Orthorhombic Cs3NaPd2H4 from first principles

Cs3NaPd2H4 was built from Cs2PdH2 (I4/mmm; itself a constructed crystal) by replacing 25% of the Cs by Rb in an ordered pattern, then replacing Rb by Na.

The geometry is from PBEsol (VASP, 520 eV cutoff) under symmetry constraints. Single-point runs followed with the hybrid HSE06 (Quantum ESPRESSO). Values from the machine-learned potential PET-MAD-S 1.6+D3(BJ) follow a separate relaxation.

Computing times, on virtual CPUs of a shared Intel Xeon server
Method | k-points | One run
PBEsol (VASP) | 4×4×4 | not given
r2SCAN (GPAW) | 4×4×4 | 3.8 min on 4 CPUs
HSE06 (Quantum ESPRESSO) | 2×2×2 | not given
HSE12 (VASP) | 2×2×2 | not given
PET-MAD-S 1.6+D3(BJ) | n/a | under 1 s on 1 CPU
One run is the wall time to compute the 10-atom cell from scratch, at fixed geometry with those k-points, plus any analysis of its bands, orbitals and charges, which differs between methods.

A machine-learned potential finds that this structure, once disturbed, distorts and gains at least 10 meV per atom.

Band gap (eV): PBEsol gives 0.41, HSE06 gives 0.95
Formation energy (eV/atom): PBEsol gives −0.195, PET-MAD-S 1.6+D3(BJ) gives −0.224
Volume per atom (Å³): PBEsol gives 23.93, PET-MAD-S 1.6+D3(BJ) gives 23.78
Harmonic-mean electron mass (m_e): PBEsol gives 0.295

In PBEsol the gap is indirect; the valence edge is mainly Pd d.

At 0 K, PBEsol finds it unstable, with imaginary vibration at the zone centre (down to 108i cm⁻¹).

The crystal is orthorhombic (Amm2). Its primitive cell in extended XYZ format, in Å:
10
Lattice="4.1862 4.1862 0 4.1934 -4.1934 0 -2.0931 -2.0931 -6.816" pbc="T T T"
H 2.093 2.093 -5.276
H 2.097 -2.097 -5.26
H 4.19 -0.004 -1.803
H 0 0 -1.809
Pd 0 0 -0.143
Pd 4.19 -0.004 -0.133
Na 2.093 2.093 -1.213
Cs 2.097 -2.097 -1.937
Cs 4.19 -0.004 -4.956
Cs 0 0 -4.735